Relaxed surfaces of Ti3Ta2WO14 (P21/m)

Miller indices refer to the conventional cell with roughly a = 3.8 Å, b = 3.8 Å, c = 34.1 Å, beta = 94.1°. A slab's termination, or an adsorbate's site, needn't be the most stable one. Unless it was free, the lattice is the bulk crystal's, which may come from another functional.

A (001) slab (28 O, 4 Ta, 6 Ti and 2 W atoms), relaxed in r2SCAN+rVV10:
40
Lattice="3.8138 0 0 0 3.8002 0 0 0 48.3095" pbc="T T F"
O 0.128 0.95 7.445
W 0.034 0.95 9.126
O 2.048 0.95 9.356
O 0.183 2.85 9.637
O 0.194 0.95 11.418
O 2.122 2.85 11.824
Ta 0.238 2.85 11.928
O 0.211 2.85 13.82
O 3.676 0.95 15.695
Ta 0.037 2.85 15.718
O 1.901 2.85 16.257
O 0 2.85 17.866
Ti 1.961 2.85 18.28
O 1.904 0.95 18.656
O 1.921 2.85 20.238
Ti 1.897 0.95 20.624
O 0.002 0.95 21.004
O 1.907 0.95 22.596
Ti 3.813 0.95 22.974
O 0 2.85 23.358
O 3.813 0.95 24.952
Ti 0.001 2.85 25.335
O 1.907 2.85 25.714
O 3.812 2.85 27.305
Ti 1.917 2.85 27.686
O 1.893 0.95 28.071
O 1.91 2.85 29.653
Ti 1.853 0.95 30.029
O 0 0.95 30.443
O 1.913 0.95 32.052
Ta 3.776 0.95 32.591
O 0.138 2.85 32.615
O 3.603 0.95 34.489
Ta 3.576 0.95 36.381
O 1.692 0.95 36.485
O 3.62 2.85 36.891
O 3.631 0.95 38.672
O 1.766 2.85 38.954
W 3.78 2.85 39.184
O 3.685 2.85 40.864

A (001) slab (56 O, 8 Ta, 12 Ti and 4 W atoms), relaxed in r2SCAN+rVV10 with the first 42 atoms held:
80
Lattice="3.8138 0 0 0 3.8002 0 0 0 82.2939" pbc="T T F"
O 0 2.85 23.358
O 0 0.95 24.952
Ti 0 2.85 25.335
O 1.907 2.85 25.714
O 3.812 2.85 27.305
Ti 1.916 2.85 27.686
O 1.894 0.95 28.071
O 1.91 2.85 29.653
Ti 1.859 0.95 30.029
O 3.813 0.95 30.442
O 1.913 0.95 32.053
Ta 3.779 0.95 32.591
O 0.134 2.85 32.612
O 3.609 0.95 34.489
Ta 3.579 0.95 36.382
O 1.696 0.95 36.474
O 3.624 2.85 36.896
O 3.637 0.95 38.665
O 1.772 2.85 38.946
W 3.794 2.85 39.175
O 3.694 2.85 40.859
O 1.794 0.95 41.434
W 1.694 0.95 43.119
O 3.716 0.95 43.347
O 1.851 2.85 43.628
O 1.864 0.95 45.398
O 3.792 2.85 45.82
Ta 1.909 2.85 45.912
O 1.879 2.85 47.805
O 1.54 0.95 49.682
Ta 1.709 2.85 49.703
O 3.575 2.85 50.241
O 1.675 2.85 51.852
Ti 3.629 2.85 52.265
O 3.578 0.95 52.641
O 3.593 2.85 54.223
Ti 3.572 0.95 54.608
O 1.676 0.95 54.989
O 3.581 0.95 56.58
Ti 1.674 0.95 56.959
O 1.674 2.85 57.342
O 1.674 0.95 58.936
O 0.128 0.95 7.445
W 0.034 0.95 9.126
O 2.048 0.95 9.356
O 0.183 2.85 9.637
O 0.194 0.95 11.418
O 2.122 2.85 11.824
Ta 0.238 2.85 11.928
O 0.211 2.85 13.82
O 3.676 0.95 15.695
Ta 0.037 2.85 15.718
O 1.901 2.85 16.257
O 0 2.85 17.866
Ti 1.961 2.85 18.28
O 1.904 0.95 18.656
O 1.921 2.85 20.238
Ti 1.897 0.95 20.624
O 0.002 0.95 21.004
O 1.907 0.95 22.596
Ti 3.813 0.95 22.974
Ti 1.675 2.85 59.32
O 3.581 2.85 59.698
O 1.672 2.85 61.289
Ti 3.591 2.85 61.67
O 3.567 0.95 62.055
O 3.584 2.85 63.638
Ti 3.527 0.95 64.013
O 1.674 0.95 64.428
O 3.587 0.95 66.037
Ta 1.637 0.95 66.576
O 1.812 2.85 66.599
O 1.463 0.95 68.474
Ta 1.436 0.95 70.365
O 3.366 0.95 70.47
O 1.48 2.85 70.876
O 1.491 0.95 72.657
O 3.44 2.85 72.938
W 1.64 2.85 73.168
O 1.546 2.85 74.849
